Relaxed surfaces of Th3Ni3Sn4 (I-43d)

Miller indices refer to the conventional cell with roughly a = 9.6 Å. A slab's termination, or an adsorbate's site, needn't be the most stable one. Unless it was free, the lattice is the bulk crystal's, which may come from another functional.

A (110) slab (12 Ni, 16 Sn and 12 Th atoms), relaxed in r2SCAN:
40
Lattice="8.3627 0 0 -2.7876 7.8844 0 0 0 29.2762" pbc="T T F"
Sn 3.002 7.821 8.169
Sn 2.396 3.261 8.796
Ni 4.795 2.246 8.88
Th 4.886 5.245 8.898
Ni 2.161 5.723 9.484
Th -0.618 2.059 9.674
Sn -0.409 5.34 9.953
Th 3.458 0.522 10.451
Ni -2.134 7.357 10.543
Sn 3.687 7.228 11.174
Sn 5.097 3.241 11.321
Ni -0.711 3.489 12
Th 2.049 4.53 12.081
Sn 0.955 1.446 12.359
Ni 3.454 2.006 12.948
Th -2.101 5.989 12.868
Sn 0.933 7.301 13.615
Th 6.248 1.49 13.78
Ni 3.43 6.439 13.788
Sn -0.163 3.998 14.628
Sn 4.018 3.998 14.648
Th 2.067 1.49 15.497
Ni -0.751 6.439 15.489
Sn 5.114 7.301 15.661
Ni 7.635 2.006 16.328
Th 2.08 5.989 16.409
Sn 5.136 1.446 16.917
Th 6.23 4.53 17.195
Ni 3.471 3.489 17.276
Sn 0.916 3.241 17.955
Sn -0.495 7.228 18.102
Ni 2.047 7.357 18.734
Th 7.639 0.522 18.826
Sn 3.772 5.34 19.324
Th 3.563 2.059 19.603
Ni -2.02 5.723 19.792
Ni 0.614 2.246 20.396
Th 0.705 5.245 20.379
Sn 6.577 3.261 20.481
Sn -1.179 7.821 21.108

A (110) slab (12 Ni, 16 Sn and 12 Th atoms), relaxed in r2SCAN with the first 15 atoms held:
40
Lattice="8.3627 0 0 -2.7876 7.8844 0 0 0 28.4227" pbc="T T F"
Ni -0.697 3.449 12.078
Th 2.091 4.435 12.078
Sn 0.966 1.366 12.273
Ni 3.484 1.971 12.931
Th -2.091 5.913 12.931
Sn 0.966 7.279 13.59
Th 6.272 1.478 13.785
Ni 3.484 6.406 13.785
Sn -0.11 3.942 14.638
Sn 4.072 3.942 14.638
Th 2.091 1.478 15.492
Ni -0.697 6.406 15.492
Sn 5.147 7.279 15.687
Ni -0.697 1.971 16.345
Th 2.091 5.913 16.345
Sn 1.725 0.6 7.822
Sn 2.873 7.734 8.107
Sn 2.405 3.298 8.668
Ni 4.691 2.103 8.845
Th 4.979 5.324 8.845
Ni 2.198 5.676 9.536
Th -0.708 2.054 9.609
Sn -0.393 5.283 10.035
Ni -2.051 7.432 10.143
Th 3.57 0.394 10.568
Sn 3.829 7.179 11.18
Sn 5.101 3.226 11.264
Sn 5.173 1.373 16.948
Th 6.292 4.466 17.211
Ni 3.519 3.419 17.288
Sn 0.967 3.239 17.874
Sn -0.494 7.216 18.114
Ni 2.065 7.344 18.78
Th 7.675 0.567 18.861
Sn 3.789 5.345 19.261
Th 3.5 1.993 19.6
Ni 6.351 5.636 19.579
Ni 0.603 2.665 20.326
Th 0.711 5.187 20.298
Sn 6.457 3.208 20.582

A (211) slab (18 Ni, 24 Sn and 18 Th atoms), relaxed in r2SCAN with the first 20 atoms held:
60
Lattice="8.3627 0 0 0 13.6562 0 0 0 26.5736" pbc="T T F"
Sn 7.935 1.048 11.752
Sn 3.753 5.78 11.752
Th 4.878 2.561 11.865
Th 0.697 4.268 11.865
Ni 2.091 1.707 12.358
Ni 6.272 5.121 12.358
Th 2.091 8.535 12.358
Th 6.272 11.949 12.358
Ni 7.666 9.389 12.85
Ni 3.484 11.096 12.85
Sn 3.753 0 13.568
Sn 7.935 6.828 13.568
Sn 5.147 9.194 13.723
Sn 0.966 11.291 13.723
Ni 6.272 0.854 13.836
Ni 2.091 5.975 13.836
Sn 2.678 3.414 14.329
Sn 6.859 3.414 14.329
Th 0.697 0.854 14.821
Th 4.878 5.975 14.821
Sn 5.082 8.008 7.799
Sn 0.9 12.476 7.799
Th 2.029 9.417 8.128
Th 6.21 11.068 8.128
Ni 7.517 8.607 8.633
Ni 3.336 11.877 8.633
Th 7.722 1.677 8.668
Th 3.541 5.151 8.668
Ni 4.966 2.645 9.204
Ni 0.785 4.183 9.204
Sn 5.003 0.099 9.329
Sn 0.822 6.729 9.329
Sn 2.424 2.272 9.714
Sn 6.605 4.556 9.714
Ni 3.34 7.633 9.84
Ni 7.521 12.851 9.84
Sn 4.153 10.167 10.423
Sn 8.334 10.318 10.423
Th 6.297 7.733 10.888
Th 2.116 12.752 10.888
Sn 2.348 7.953 15.515
Sn 6.529 12.531 15.515
Th 7.652 9.395 15.777
Th 3.471 11.089 15.777
Th 4.799 1.642 16.235
Th 0.617 5.186 16.235
Ni 4.797 8.512 16.407
Ni 0.615 11.972 16.407
Ni 1.88 2.451 16.869
Ni 6.062 4.377 16.869
Sn 7.741 2.478 17.511
Sn 3.56 4.35 17.511
Ni 0.701 7.849 17.511
Ni 4.882 12.635 17.511
Sn 6.545 6.874 17.611
Sn 2.364 13.611 17.611
Th 3.316 7.668 18.44
Th 7.497 12.816 18.44
Sn 5.271 10.193 18.508
Sn 1.089 10.292 18.508

A (321) slab (24 Ni, 32 Sn and 24 Th atoms), relaxed in r2SCAN with the first 34 atoms held:
80
Lattice="8.3627 0 0 -2.7876 20.8602 0 0 0 25.519" pbc="T T F"
Ni 4.878 0.931 11.036
Th 3.484 3.539 11.036
Sn 5.147 6.359 10.962
Sn 2.36 19.141 11.257
Ni 0.697 2.608 11.359
Th 2.091 7.823 11.359
Th 3.484 13.038 11.359
Sn 1.284 15.645 11.359
Sn 5.465 15.645 11.359
Ni 4.878 18.253 11.359
Ni -0.697 6.891 11.681
Th 6.272 9.499 11.681
Sn 2.36 0.575 11.856
Sn 0.966 11.005 11.856
Sn 6.541 2.634 12.253
Ni 3.484 10.244 12.326
Th -0.697 18.066 12.326
Sn 0.966 4.986 12.547
Ni 3.484 5.774 12.972
Th -0.697 13.596 12.972
Sn 5.147 19.769 13.543
Ni 4.878 14.341 13.617
Th 3.484 16.949 13.617
Sn 5.147 11.691 13.838
Th 4.878 0.373 13.939
Th 6.272 5.588 13.939
Sn -0.11 8.195 13.939
Sn 4.072 8.195 13.939
Ni -0.697 10.803 13.939
Ni 0.697 16.018 13.939
Th 0.697 2.049 14.262
Ni -0.697 20.301 14.262
Sn 3.753 3.555 14.437
Sn 2.36 13.985 14.437
Th 4.896 7.482 8.128
Ni -1.802 20.774 8.159
Sn 2.217 13.998 8.441
Sn 2.364 5.515 8.502
Sn 0.948 2.393 8.595
Ni 2.186 8.131 8.729
Sn 5.681 2.271 8.835
Th 0.707 10.921 8.76
Ni 4.814 4.731 8.953
Ni 6.287 9.875 9.035
Th -0.815 15.287 8.978
Sn -1.889 18.324 8.994
Th 0.547 20.594 9.037
Sn -0.406 7.906 9.091
Ni 4.661 14.33 9.285
Th 3.433 16.907 9.256
Sn 3.757 10.132 9.558
Sn 6.369 12.385 9.631
Th 7.717 4.758 9.845
Ni 0.616 17.742 9.851
Ni 0.509 13.195 10.322
Th 7.805 0.132 10.477
Sn -1.835 16.114 14.63
Th 2.045 10.72 14.826
Ni 6.226 2.787 15.093
Sn 1.006 18.405 15.321
Th 2.023 6.082 15.467
Ni 3.6 19.185 15.593
Th 6.155 9.525 16.068
Ni 7.386 6.755 16.249
Ni 2.041 3.24 16.341
Sn -0.49 12.312 16.304
Th -2.103 18.906 16.384
Sn -0.401 4.208 16.526
Th 4.931 13.949 16.453
Sn 2.842 0.751 16.598
Ni 3.245 8.707 16.558
Ni 2.034 12.798 16.631
Th 0.598 15.392 16.678
Sn 6.216 0.552 16.894
Sn 4.89 6.714 16.939
Sn 0.741 8.582 17.052
Ni 6.025 16.335 17.082
Sn 3.532 17.032 17.084
Th 4.867 3.334 17.284
Sn 3.768 11.11 17.491

A (310) slab (24 Ni, 32 Sn and 24 Th atoms), relaxed in r2SCAN with the first 32 atoms held:
80
Lattice="9.6564 0 0 -4.8282 15.2681 0 0 0 27.54" pbc="T T F"
Th -2.414 8.016 12.009
Th 0 11.833 12.009
Sn 0.741 2.116 12.096
Sn 4.087 7.165 12.216
Sn 1.673 14.799 12.216
Th 1.207 5.344 12.39
Ni 6.035 5.344 12.39
Sn 4.087 3.523 12.565
Sn -3.155 11.157 12.565
Sn 0.741 8.572 12.685
Th 7.242 2.672 12.772
Th 4.828 14.123 12.772
Ni 4.828 1.145 13.536
Ni 2.414 12.596 13.536
Sn -1.673 14.33 13.623
Ni -1.207 9.924 13.917
Th 3.621 9.924 13.917
Sn -1.673 5.518 14.212
Ni 0 3.435 14.299
Ni 2.414 7.252 14.299
Th 2.414 1.909 15.062
Th 4.828 5.726 15.062
Sn 0.741 11.277 15.15
Sn 8.915 1.058 15.27
Sn 6.501 8.692 15.27
Ni -3.621 14.505 15.444
Th 1.207 14.505 15.444
Sn 1.673 5.049 15.618
Sn 4.087 12.683 15.618
Sn 5.57 2.465 15.739
Th 0 8.016 15.826
Th -2.414 11.833 15.826
Sn 2.646 1.735 8.046
Th -1.281 6.726 8.101
Ni 3.697 6.885 8.218
Ni 4.714 0.3 8.545
Ni 7.301 4.245 8.588
Sn 1.637 5.557 8.942
Sn 5.678 8.294 8.951
Sn -0.804 13.188 9.028
Th -0.084 2.819 9.084
Sn 6.448 1.951 9.232
Th 2.388 14.036 9.237
Sn -0.743 9.642 9.349
Th -3.56 11.506 9.471
Sn -4.061 14.77 9.472
Ni 1.097 11.455 9.582
Th 4.808 4.966 9.761
Th 2.457 8.652 9.834
Ni 2.382 3.41 10.385
Ni -0.021 7.234 10.383
Ni 8.393 0.762 10.744
Sn 8.018 5.16 10.809
Th 3.67 0.706 10.918
Sn 3.209 11.575 11.133
Ni 4.899 9.542 11.156
Ni -2.477 13.328 11.181
Ni 7.163 6.529 16.668
Sn 3.198 8.241 16.692
Ni 4.861 10.332 16.714
Th -1.175 3.863 16.905
Ni 3.564 3.773 17.08
Ni 0.301 12.405 17.411
Ni 7.201 1.137 17.466
Th -4.675 14.973 18.013
Th 2.54 11.06 18.068
Sn -1.593 13.829 18.169
Ni 1.035 8.444 18.283
Sn 5.584 5.052 18.352
Th 6.074 8.351 18.367
Sn 1.619 2.674 18.5
Sn -0.84 10.315 18.478
Th 2.373 5.806 18.591
Sn 1.917 14.126 18.583
Th 4.722 1.698 18.74
Sn -0.83 6.644 18.813
Sn 5.848 11.59 18.894
Ni -0.144 4.271 19.282
Ni 2.549 0.563 19.376
Sn 7.42 2.857 19.771
